Relaxed structures from a DFT study of these cases:
- a Si vacancy with added 2 H near the interface of SiO2 on the polar faces of 4H-SiC
- a Si vacancy near the interface of SiO2 on the polar faces of 4H-SiC

They can include metastable forms and reference structures, such as a clean host or a free molecule. Learned potentials proposed many of the starting structures, and made any amorphous part.

A periodic cell (C91H10O63Si119, net moment 2 μB), relaxed in r2SCAN:
283
Lattice="11.0972 0 0 -0.4268 11.089 0 -0.8096 0.6209 25.9901" pbc="T T T"
C 4.059 4.635 0.495
C 4.928 1.633 0.637
C 3.169 7.625 0.618
C 7.958 1.04 0.724
C 1.883 2.382 0.746
C 0.969 5.3 0.716
C 6.156 6.862 0.69
C 8.274 9.025 0.691
C 2.314 10.559 0.746
C 10.848 0.11 0.75
C 10.011 3.05 0.772
C 7.03 3.889 0.766
C 9.18 6.065 0.804
C 0.181 8.287 0.79
C 5.301 9.815 0.772
Si 3.623 2.898 1.223
Si 2.752 5.852 1.16
Si 6.593 2.174 1.336
Si 5.736 5.129 1.284
Si 7.851 7.32 1.342
Si 4.875 8.084 1.323
Si 1.893 8.817 1.331
Si 7.031 10.32 1.258
Si 1.456 0.661 1.365
Si 0.603 3.578 1.371
Si 8.735 4.316 1.379
Si -0.228 6.584 1.423
Si 9.981 9.498 1.364
Si 4.03 11.041 1.35
Si 9.63 1.364 1.482
C 2.749 5.842 3.116
C 1.465 0.668 3.246
C 6.592 2.15 3.223
C 3.618 2.898 3.15
C 5.727 5.11 3.185
C 7.874 7.318 3.224
C 4.877 8.07 3.207
C 1.903 8.804 3.22
C 9.998 9.52 3.245
C 7.032 10.31 3.18
C 4.032 11.035 3.23
C 9.6 1.387 3.317
C 0.616 3.608 3.25
C 8.734 4.354 3.252
C -0.223 6.57 3.276
Si 6.169 0.428 3.849
Si 3.181 1.178 3.843
Si 5.308 3.385 3.831
Si 2.338 4.124 3.81
Si 7.437 5.592 3.844
Si 4.447 6.34 3.815
Si 1.495 7.071 3.84
Si 6.589 8.569 3.827
Si 0.207 1.895 3.909
Si 8.296 2.631 3.88
Si 10.443 4.843 3.881
Si 9.581 7.804 3.876
Si 3.605 9.305 3.855
Si 0.616 10.027 3.867
Si 8.725 10.75 3.885
C 6.168 0.416 5.742
C 3.18 1.174 5.746
C 5.311 3.378 5.733
C 2.341 4.124 5.722
C 7.442 5.594 5.736
C 4.454 6.342 5.722
C 1.492 7.073 5.736
C 6.589 8.563 5.729
C 0.198 1.898 5.784
C 8.295 2.631 5.762
C 10.441 4.849 5.761
C 9.586 7.808 5.758
C 3.606 9.302 5.751
C 0.618 10.032 5.761
C 8.725 10.755 5.765
Si 1.479 0.67 6.394
Si 9.577 1.395 6.38
Si 6.584 2.135 6.372
Si 3.611 2.893 6.378
Si 0.638 3.628 6.374
Si 8.726 4.36 6.367
Si 5.73 5.107 6.352
Si 2.76 5.842 6.372
Si -0.216 6.578 6.364
Si 7.869 7.326 6.352
Si 4.884 8.066 6.371
Si 1.902 8.8 6.377
Si 10.009 9.533 6.39
Si 7.018 10.277 6.382
Si 4.031 11.028 6.376
C 8.731 4.358 8.247
C 5.729 5.107 8.233
C -0.211 6.583 8.242
C 7.871 7.332 8.224
C 1.477 0.673 8.286
C 9.575 1.393 8.254
C 6.58 2.123 8.258
C 3.613 2.889 8.28
C 0.642 3.629 8.254
C 2.757 5.841 8.267
C 4.886 8.061 8.284
C 1.898 8.803 8.262
C 10.008 9.539 8.276
C 7.02 10.28 8.268
C 4.025 11.026 8.268
Si 6.992 3.855 8.838
Si 9.167 6.114 8.828
Si 7.874 0.914 8.915
Si 4.879 1.651 8.935
Si 1.909 2.404 8.921
Si 10.038 3.108 8.85
Si 4.035 4.614 8.913
Si 1.054 5.347 8.907
Si 6.18 6.823 8.877
Si 3.171 7.569 8.901
Si 0.193 8.305 8.897
Si 8.293 9.045 8.899
Si 5.31 9.798 8.9
Si 2.328 10.524 8.909
Si -0.666 11.269 8.905
C 10.052 3.097 10.714
C 6.988 3.837 10.693
C 9.182 6.114 10.68
C 7.888 0.923 10.832
C 1.905 2.415 10.83
C 4.042 4.619 10.825
C 1.054 5.34 10.821
C 6.265 6.757 10.753
C 3.074 7.558 10.784
C 0.17 8.303 10.792
C 8.292 9.041 10.801
C 5.353 9.996 10.752
C 2.314 10.527 10.804
C -0.67 11.278 10.8
C 4.872 1.661 10.871
Si 8.734 4.354 11.111
H 5.586 7.501 11.168
H 4.02 7.924 11.182
Si 1.467 0.683 11.413
Si 5.779 5.078 11.403
Si -0.248 6.561 11.402
Si 7.917 7.292 11.406
Si 1.858 8.812 11.427
Si 10.004 9.549 11.4
Si 9.592 1.431 11.458
Si 6.606 2.155 11.454
Si 3.595 2.912 11.503
Si 0.602 3.625 11.459
Si 2.76 5.842 11.461
Si 7.035 10.273 11.467
Si 3.994 11.002 11.5
C 8.736 4.346 12.837
C 1.473 0.686 13.274
C 5.815 5.086 13.29
C -0.28 6.538 13.307
C 7.906 7.28 13.316
C 1.876 8.804 13.308
C 10.015 9.566 13.27
C 9.586 1.46 13.439
C 6.62 2.175 13.388
C 0.565 3.632 13.417
C 2.786 5.865 13.366
C 7.024 10.279 13.36
C 4.01 10.987 13.42
C 3.58 2.928 13.468
Si 7.638 5.443 13.821
C 4.925 8.073 13.807
Si 8.355 2.883 13.892
Si 10.196 4.798 13.863
Si 1.425 7.077 13.911
Si 9.611 7.823 13.867
Si 0.611 10.055 13.897
Si 8.739 10.788 13.949
Si 6.165 0.431 13.981
Si 3.156 1.16 13.974
Si 0.225 1.883 14.006
Si 5.348 3.406 13.974
Si 4.543 6.273 13.974
Si 2.245 4.201 14.052
Si 6.702 8.542 14.054
Si 3.521 9.254 14.106
C 8.722 4.407 15.164
H 1.274 7.138 15.36
O 9.605 7.972 15.501
O 0.653 10.228 15.544
O 6.048 0.443 15.599
O 2.953 1.038 15.607
O 5.513 3.574 15.612
O 4.747 6.08 15.603
O 8.783 10.548 15.585
O 0.432 1.674 15.67
O 1.994 4.482 15.671
O 7.074 8.583 15.675
O 3.221 9.006 15.723
Si 1.529 0.552 16.238
H 8.704 4.445 16.25
Si 8.572 9.039 16.175
Si 5.171 4.841 16.561
H 10.394 1.765 17.095
Si 2.396 5.111 17.12
O 2.451 6.728 17.132
Si 6.213 0.772 17.159
Si 3.045 8.243 17.16
O 7.447 1.802 17.32
O 3.861 4.504 17.447
O 6.264 5.226 17.681
O 8.838 8.989 17.743
O 4.883 1.492 17.76
O 4.532 8.198 17.781
O 1.234 11.489 17.837
O 6.068 10.433 17.885
O 10.014 1.542 17.957
O 2.049 9.063 18.138
O 1.483 4.557 18.337
Si 8.605 2.165 18.391
O 8.724 3.787 18.53
Si 5.576 9.078 18.632
O 8.953 6.496 18.711
Si 8.408 8.008 18.953
O 6.794 8.087 19.01
Si 1.461 10.322 18.971
Si 4.544 2.216 19.176
O 2.976 2.581 19.316
Si 5.877 5.033 19.284
O 5.464 3.487 19.487
Si 8.702 5.091 19.494
Si 1.867 3.691 19.669
H 4.835 5.952 19.733
O 0.039 10.05 19.674
O 8.155 1.458 19.778
O 4.848 9.536 19.988
O 0.51 2.991 20.216
O 7.229 5.242 20.151
O 2.497 10.661 20.192
O 4.97 1.142 20.297
O 9.031 8.598 20.31
O 9.802 4.886 20.652
Si 4.054 10.747 20.682
Si 10.074 9.71 20.843
O 2.42 4.655 20.882
Si 8.652 1.182 21.285
Si -0.53 3.614 21.308
O 9.237 11.003 21.337
O 9.496 2.497 21.736
O 1.046 6.711 21.752
O -0.234 9.043 22.091
O 7.332 0.943 22.21
Si 1.642 5.259 22.177
O 4.518 10.652 22.232
O 0.4 4.231 22.507
Si 0.189 7.647 22.76
Si 5.613 11.521 23.069
O 9.959 6.803 23.198
O 2.529 5.522 23.506
O 5.208 1.568 23.829
O 1.138 7.917 24.05
O 8.83 4.462 24.089
O 4.1 3.702 24.214
O 9.764 2.033 24.309
O 5.08 5.99 24.303
O 3.934 8.181 24.261
O 6.675 8.248 24.268
O 2.386 10.117 24.325
O 8.706 10.375 24.323
O 6.159 10.657 24.307
O -0.004 11.236 24.322
O 2.612 1.586 24.358
Si 9.587 5.879 24.463
Si 3.677 5.179 24.601
Si 4.065 2.207 24.744
Si 5.32 7.513 24.812
Si 2.441 8.562 24.761
Si 7.315 9.67 24.829
Si 1.495 11.319 24.894
Si 9.63 11.626 24.877
Si 8.796 3.123 25.035
O 7.442 2.143 25.314
O -0.096 5.665 25.276
O 8.544 6.764 25.345
H 0.991 3.015 25.641
H 6.252 4.498 25.662
H -0.647 8.861 25.685
H 4.458 10.446 25.669

A periodic cell (C91H10O63Si119, charge +1, net moment 1 μB), relaxed in r2SCAN:
283
Lattice="11.0972 0 0 -0.4268 11.089 0 -0.8096 0.6209 25.9901" pbc="T T T"
C 4.058 4.635 0.492
C 4.927 1.634 0.634
C 3.17 7.625 0.614
C 10.848 0.111 0.746
C 7.959 1.041 0.716
C 1.883 2.383 0.743
C 0.967 5.298 0.706
C 6.158 6.862 0.686
C 8.275 9.026 0.687
C 2.315 10.56 0.742
C 10.01 3.049 0.768
C 7.029 3.888 0.762
C 9.183 6.062 0.794
C 0.183 8.288 0.786
C 5.301 9.815 0.768
Si 3.622 2.9 1.219
Si 2.753 5.857 1.155
Si 6.589 2.174 1.331
Si 5.733 5.131 1.279
Si 7.849 7.325 1.338
Si 4.875 8.086 1.318
Si 1.895 8.821 1.327
Si 7.029 10.321 1.252
Si 4.029 11.043 1.346
Si 1.455 0.661 1.361
Si 0.599 3.577 1.368
Si 8.733 4.314 1.375
Si -0.227 6.591 1.422
Si 9.98 9.501 1.36
Si 9.63 1.364 1.478
C 3.618 2.897 3.148
C 2.749 5.842 3.112
C 1.466 0.669 3.243
C 6.593 2.148 3.22
C 0.616 3.608 3.248
C 8.734 4.354 3.248
C 5.727 5.11 3.183
C 7.876 7.317 3.22
C 4.878 8.07 3.203
C 1.904 8.805 3.218
C 10 9.52 3.242
C 7.033 10.31 3.176
C 4.033 11.034 3.227
C 9.6 1.387 3.315
C -0.222 6.57 3.272
Si 6.168 0.428 3.847
Si 3.181 1.18 3.842
Si 5.306 3.385 3.829
Si 2.338 4.125 3.808
Si 7.436 5.593 3.843
Si 4.447 6.341 3.813
Si 1.496 7.074 3.839
Si 6.588 8.571 3.825
Si 0.207 1.895 3.907
Si 8.295 2.631 3.878
Si 10.442 4.843 3.879
Si 9.581 7.806 3.875
Si 3.605 9.306 3.853
Si 0.617 10.028 3.865
Si 8.725 10.751 3.883
C 6.169 0.414 5.741
C 3.181 1.174 5.744
C 5.312 3.377 5.731
C 2.342 4.123 5.721
C 7.443 5.593 5.734
C 4.454 6.342 5.72
C 1.493 7.073 5.734
C 6.59 8.562 5.726
C 3.608 9.301 5.75
C 0.199 1.897 5.783
C 8.296 2.63 5.76
C 10.442 4.849 5.759
C 9.588 7.807 5.756
C 0.62 10.031 5.76
C 8.726 10.755 5.763
Si 1.481 0.668 6.395
Si 9.579 1.394 6.38
Si 6.586 2.133 6.372
Si 3.613 2.891 6.379
Si 0.64 3.627 6.374
Si 8.729 4.358 6.367
Si 5.732 5.105 6.352
Si 2.762 5.84 6.372
Si -0.214 6.577 6.365
Si 7.872 7.324 6.353
Si 4.886 8.065 6.371
Si 1.904 8.799 6.377
Si 10.012 9.531 6.391
Si 7.02 10.276 6.382
Si 4.034 11.026 6.376
C 8.731 4.357 8.246
C 5.729 5.108 8.232
C -0.21 6.583 8.242
C 7.871 7.332 8.223
C 1.477 0.674 8.286
C 9.575 1.393 8.254
C 6.58 2.123 8.257
C 3.613 2.89 8.28
C 0.643 3.629 8.254
C 2.757 5.841 8.266
C 4.887 8.062 8.283
C 1.898 8.803 8.262
C 10.008 9.539 8.276
C 7.021 10.28 8.267
C 4.025 11.027 8.267
Si 6.994 3.853 8.841
Si 9.169 6.113 8.83
Si 7.876 0.912 8.919
Si 4.88 1.65 8.939
Si 1.911 2.403 8.925
Si 10.04 3.106 8.854
Si 4.038 4.613 8.917
Si 1.056 5.346 8.912
Si 6.182 6.822 8.88
Si 3.173 7.568 8.905
Si 0.195 8.304 8.901
Si 8.296 9.043 8.903
Si 5.313 9.798 8.902
Si 2.329 10.522 8.913
Si -0.664 11.268 8.909
C 10.053 3.096 10.716
C 6.987 3.836 10.693
C 9.182 6.114 10.68
C 7.888 0.923 10.832
C 1.906 2.415 10.831
C 4.043 4.618 10.825
C 1.055 5.339 10.822
C 6.265 6.757 10.753
C 3.074 7.558 10.785
C 0.17 8.303 10.793
C 8.291 9.041 10.801
C 5.353 10.001 10.752
C 2.313 10.526 10.805
C -0.671 11.279 10.8
C 4.872 1.659 10.871
Si 8.731 4.356 11.115
H 5.585 7.501 11.171
H 4.019 7.926 11.187
Si 1.464 0.684 11.42
Si 5.777 5.08 11.409
Si -0.251 6.562 11.409
Si 7.915 7.293 11.413
Si 1.856 8.812 11.434
Si 10.002 9.551 11.406
Si 9.59 1.432 11.467
Si 6.605 2.156 11.462
Si 3.593 2.913 11.512
Si 0.6 3.627 11.467
Si 2.758 5.844 11.469
Si 7.033 10.274 11.475
Si 3.99 11.001 11.508
C 8.738 4.343 12.84
C 1.473 0.686 13.275
C 5.816 5.085 13.291
C -0.28 6.537 13.31
C 7.906 7.278 13.318
C 1.876 8.803 13.311
C 10.015 9.566 13.273
C 9.586 1.459 13.441
C 6.619 2.175 13.39
C 0.565 3.632 13.418
C 2.787 5.865 13.368
C 7.024 10.278 13.363
C 4.009 10.986 13.422
C 3.58 2.928 13.47
Si 7.638 5.442 13.827
C 4.926 8.073 13.808
Si 8.354 2.883 13.9
Si 10.195 4.798 13.87
Si 1.424 7.077 13.918
Si 9.61 7.824 13.874
Si 0.611 10.056 13.904
Si 6.164 0.43 13.989
Si 3.155 1.16 13.981
Si 0.225 1.883 14.013
Si 5.347 3.407 13.981
Si 4.544 6.274 13.981
Si 8.738 10.788 13.956
Si 2.244 4.203 14.06
Si 6.701 8.541 14.062
Si 3.52 9.253 14.115
C 8.72 4.408 15.167
H 1.271 7.138 15.366
O 9.605 7.973 15.505
O 0.652 10.23 15.546
O 6.045 0.441 15.602
O 2.952 1.038 15.61
O 5.515 3.576 15.615
O 4.75 6.079 15.605
O 8.782 10.547 15.588
O 0.434 1.675 15.672
O 1.989 4.484 15.673
O 7.076 8.582 15.677
O 3.218 9.004 15.726
Si 1.529 0.553 16.247
Si 8.573 9.039 16.185
H 8.701 4.446 16.254
Si 5.17 4.841 16.569
H 10.399 1.776 17.108
Si 2.392 5.111 17.127
O 2.447 6.728 17.13
Si 6.215 0.769 17.166
Si 3.044 8.242 17.167
O 7.45 1.799 17.317
O 3.857 4.501 17.446
O 6.263 5.227 17.686
O 4.885 1.49 17.764
O 4.533 8.194 17.781
O 8.838 8.989 17.75
O 1.235 11.49 17.843
O 6.069 10.428 17.885
O 10.014 1.539 17.963
O 2.048 9.065 18.14
O 1.479 4.554 18.341
Si 8.604 2.166 18.392
O 8.724 3.787 18.525
Si 5.575 9.075 18.635
O 8.954 6.496 18.71
Si 8.407 8.005 18.959
O 6.793 8.084 19.013
Si 1.459 10.322 18.976
Si 4.545 2.214 19.181
O 2.976 2.578 19.317
Si 5.878 5.032 19.292
O 5.464 3.486 19.489
Si 8.704 5.09 19.492
Si 1.866 3.686 19.672
H 4.836 5.95 19.74
O 0.034 10.049 19.673
O 8.15 1.461 19.779
O 4.844 9.534 19.988
O 0.512 2.985 20.222
O 7.232 5.24 20.154
O 2.493 10.659 20.198
O 4.969 1.139 20.301
O 9.03 8.595 20.317
O 9.806 4.885 20.649
Si 4.051 10.745 20.682
Si 10.071 9.712 20.842
O 2.418 4.652 20.884
Si 8.65 1.183 21.284
Si -0.531 3.612 21.307
O 9.234 11.005 21.338
O 9.492 2.499 21.74
O 1.048 6.714 21.75
O -0.234 9.05 22.093
O 7.332 0.943 22.214
Si 1.638 5.259 22.174
O 4.514 10.648 22.235
O 0.395 4.235 22.51
Si 0.19 7.652 22.752
Si 5.612 11.518 23.064
O 9.959 6.808 23.193
O 2.523 5.523 23.507
O 5.21 1.562 23.834
O 1.135 7.92 24.049
O 8.825 4.465 24.089
O 4.105 3.703 24.213
O 9.764 2.033 24.308
O 5.082 5.988 24.303
O 3.936 8.182 24.259
O 6.682 8.241 24.269
O 2.392 10.119 24.324
O 8.708 10.372 24.322
O 6.157 10.652 24.307
O -0.003 11.233 24.319
O 2.609 1.591 24.358
Si 9.586 5.88 24.45
Si 3.676 5.18 24.591
Si 4.065 2.207 24.737
Si 5.321 7.513 24.803
Si 2.441 8.563 24.75
Si 7.315 9.669 24.82
Si 1.496 11.32 24.885
Si 9.631 11.624 24.868
Si 8.794 3.123 25.027
O 7.441 2.14 25.313
O -0.1 5.673 25.276
O 8.552 6.768 25.347
H 0.991 3.016 25.637
H 6.251 4.497 25.657
H -0.644 8.861 25.681
H 4.459 10.446 25.665

A periodic cell (C91H10O63Si119, net moment 2 μB), relaxed in r2SCAN:
283
Lattice="11.0972 0 0 -0.4268 11.089 0 -0.8096 0.6209 25.9901" pbc="T T T"
C 4.06 4.633 0.495
C 4.929 1.632 0.637
C 3.171 7.622 0.618
C 10.849 0.108 0.75
C 7.96 1.037 0.723
C 1.884 2.379 0.745
C 0.971 5.298 0.715
C 6.158 6.86 0.689
C 8.275 9.023 0.69
C 2.316 10.556 0.745
C 10.012 3.048 0.771
C 7.032 3.886 0.765
C 9.182 6.063 0.803
C 0.183 8.285 0.789
C 5.302 9.813 0.771
Si 3.624 2.896 1.222
Si 2.753 5.85 1.159
Si 6.595 2.171 1.334
Si 5.738 5.127 1.282
Si 7.853 7.317 1.341
Si 4.877 8.082 1.321
Si 1.895 8.815 1.33
Si 7.033 10.317 1.258
Si 4.032 11.039 1.349
Si 1.458 0.658 1.365
Si 0.604 3.575 1.37
Si 8.737 4.313 1.378
Si -0.226 6.581 1.422
Si 9.982 9.496 1.363
Si 9.632 1.361 1.481
C 3.619 2.895 3.149
C 2.751 5.839 3.114
C 1.467 0.666 3.245
C 6.594 2.147 3.222
C 0.618 3.605 3.249
C 5.729 5.107 3.183
C 7.876 7.315 3.223
C 4.878 8.068 3.204
C 1.905 8.802 3.219
C 10 9.518 3.244
C 7.034 10.308 3.179
C 4.034 11.032 3.229
C 9.601 1.385 3.317
C 8.736 4.352 3.251
C -0.221 6.568 3.275
Si 6.171 0.425 3.848
Si 3.183 1.175 3.843
Si 5.309 3.381 3.829
Si 2.34 4.121 3.808
Si 7.439 5.59 3.842
Si 4.449 6.338 3.812
Si 1.496 7.068 3.838
Si 6.591 8.567 3.825
Si 0.209 1.892 3.909
Si 8.298 2.628 3.879
Si 10.445 4.84 3.881
Si 9.584 7.801 3.875
Si 3.607 9.302 3.852
Si 0.618 10.024 3.866
Si 8.727 10.748 3.885
C 6.17 0.413 5.742
C 3.182 1.17 5.745
C 5.313 3.373 5.729
C 2.342 4.119 5.719
C 7.444 5.591 5.734
C 4.456 6.339 5.718
C 1.494 7.07 5.735
C 6.591 8.561 5.727
C 3.608 9.3 5.748
C 0.2 1.895 5.785
C 8.297 2.628 5.762
C 10.444 4.847 5.761
C 9.589 7.806 5.757
C 0.62 10.03 5.76
C 8.727 10.753 5.766
Si 5.731 5.102 6.346
Si 7.871 7.324 6.349
Si 1.481 0.667 6.395
Si 9.579 1.393 6.38
Si 6.586 2.132 6.371
Si 3.612 2.888 6.376
Si 0.64 3.626 6.374
Si 8.728 4.358 6.367
Si 2.763 5.836 6.365
Si -0.214 6.576 6.365
Si 4.885 8.064 6.365
Si 1.905 8.799 6.373
Si 10.011 9.53 6.391
Si 7.02 10.275 6.382
Si 4.034 11.025 6.376
C 8.732 4.357 8.247
C 5.73 5.099 8.223
C -0.208 6.582 8.245
C 7.873 7.33 8.22
C 1.479 0.67 8.287
C 9.578 1.391 8.255
C 6.582 2.121 8.258
C 3.614 2.884 8.279
C 0.644 3.627 8.254
C 2.76 5.832 8.257
C 4.892 8.058 8.278
C 1.903 8.803 8.258
C 10.012 9.535 8.279
C 7.022 10.278 8.269
C 4.029 11.022 8.268
Si 6.994 3.853 8.837
Si 9.167 6.115 8.828
Si 7.876 0.913 8.915
Si 4.881 1.648 8.937
Si 1.91 2.401 8.921
Si 10.04 3.107 8.851
Si 4.037 4.608 8.908
Si 1.057 5.345 8.907
Si 6.183 6.813 8.862
Si 3.175 7.561 8.888
Si 0.201 8.304 8.901
Si 8.296 9.044 8.899
Si 5.313 9.794 8.902
Si 2.332 10.522 8.91
Si -0.664 11.267 8.907
C 10.05 3.099 10.715
C 6.987 3.841 10.692
C 9.167 6.123 10.682
C 6.233 6.763 10.733
C 2.981 7.51 10.735
C 7.889 0.927 10.833
C 1.905 2.413 10.832
C 4.041 4.61 10.822
C 1.046 5.335 10.822
C 0.184 8.305 10.798
C 8.295 9.045 10.801
C 5.356 9.993 10.754
C 2.32 10.531 10.806
C -0.669 11.28 10.802
C 4.875 1.659 10.873
Si 8.731 4.358 11.111
H 5.468 7.477 11.051
Si 1.468 0.682 11.417
Si 5.772 5.081 11.398
Si -0.253 6.565 11.404
Si 7.889 7.305 11.405
Si 1.891 8.822 11.445
Si 10.008 9.552 11.405
Si 9.592 1.433 11.461
Si 6.606 2.16 11.457
Si 3.595 2.907 11.505
Si 0.6 3.62 11.463
Si 2.766 5.829 11.47
Si 7.037 10.279 11.468
Si 3.999 11.003 11.505
H 4.913 8.22 12.565
C 8.735 4.349 12.837
C 1.473 0.687 13.277
C 5.81 5.095 13.286
C -0.284 6.542 13.309
C 7.894 7.285 13.314
C 1.883 8.808 13.323
C 10.014 9.568 13.275
C 9.585 1.462 13.442
C 6.618 2.182 13.391
C 0.564 3.634 13.42
C 2.786 5.867 13.372
C 7.022 10.283 13.361
C 4.011 10.989 13.427
C 3.579 2.93 13.47
C 4.915 8.09 13.657
Si 7.634 5.447 13.818
Si 8.354 2.887 13.894
Si 10.194 4.801 13.864
Si 1.422 7.079 13.912
Si 9.601 7.825 13.867
Si 0.612 10.056 13.903
Si 6.165 0.437 13.983
Si 3.157 1.161 13.978
Si 0.225 1.884 14.01
Si 5.345 3.417 13.974
Si 4.548 6.299 13.973
Si 8.735 10.79 13.951
Si 2.245 4.203 14.055
Si 6.683 8.545 14.053
Si 3.529 9.251 14.135
C 8.718 4.413 15.163
H 1.271 7.138 15.36
O 9.58 7.968 15.501
O 0.653 10.229 15.55
O 6.051 0.442 15.6
O 2.952 1.041 15.61
O 5.507 3.601 15.611
O 4.766 6.123 15.6
O 8.768 10.544 15.587
O 0.431 1.675 15.673
O 1.994 4.484 15.674
O 7.045 8.583 15.673
O 3.237 9.011 15.745
Si 1.528 0.554 16.243
H 8.699 4.452 16.25
Si 8.547 9.035 16.174
Si 5.173 4.875 16.556
H 10.394 1.768 17.097
Si 2.393 5.12 17.121
O 2.438 6.737 17.132
Si 6.212 0.765 17.161
Si 3.043 8.247 17.175
O 7.443 1.798 17.325
O 3.865 4.533 17.443
O 6.267 5.249 17.679
O 8.816 8.986 17.742
O 4.879 1.482 17.76
O 4.526 8.186 17.808
O 1.234 11.493 17.841
O 6.064 10.424 17.885
O 10.011 1.541 17.957
O 2.047 9.067 18.153
O 1.482 4.562 18.338
Si 8.603 2.164 18.392
O 8.723 3.786 18.529
Si 5.572 9.076 18.645
O 8.951 6.497 18.712
Si 8.402 8.006 18.957
O 6.789 8.085 19.029
Si 1.46 10.331 18.978
Si 4.547 2.219 19.171
O 2.981 2.59 19.309
Si 5.879 5.038 19.28
O 5.473 3.488 19.465
Si 8.702 5.09 19.493
Si 1.869 3.695 19.668
H 4.835 5.948 19.739
O 0.037 10.06 19.68
O 8.155 1.458 19.78
O 4.847 9.547 19.998
O 0.515 2.992 20.215
O 7.229 5.24 20.151
O 2.495 10.674 20.199
O 4.97 1.153 20.3
O 9.035 8.598 20.308
O 9.805 4.885 20.649
Si 4.052 10.759 20.688
Si 10.073 9.712 20.846
O 2.422 4.657 20.881
Si 8.653 1.183 21.288
Si -0.526 3.614 21.306
O 9.232 11.001 21.343
O 9.5 2.497 21.736
O 1.046 6.713 21.751
O -0.235 9.043 22.093
O 7.333 0.949 22.214
Si 1.644 5.261 22.176
O 4.513 10.664 22.238
O 0.402 4.233 22.506
Si 0.189 7.646 22.76
Si 5.615 11.526 23.074
O 9.96 6.801 23.197
O 2.53 5.527 23.505
O 5.216 1.573 23.837
O 8.831 4.459 24.089
O 1.138 7.916 24.05
O 4.093 3.701 24.211
O 9.768 2.031 24.308
O 5.082 5.987 24.303
O 3.935 8.178 24.26
O 6.676 8.246 24.267
O 2.388 10.114 24.324
O 8.708 10.373 24.323
O 6.161 10.655 24.307
O -0.002 11.232 24.322
O 2.615 1.582 24.357
Si 9.588 5.877 24.463
Si 3.676 5.179 24.6
Si 4.065 2.207 24.745
Si 5.321 7.511 24.811
Si 2.442 8.559 24.76
Si 7.316 9.668 24.828
Si 1.497 11.315 24.893
Si 9.632 11.623 24.876
Si 8.798 3.121 25.035
O 7.446 2.138 25.314
O -0.095 5.662 25.275
O 8.545 6.762 25.344
H 0.993 3.013 25.64
H 6.254 4.496 25.66
H -0.645 8.859 25.684
H 4.46 10.444 25.668
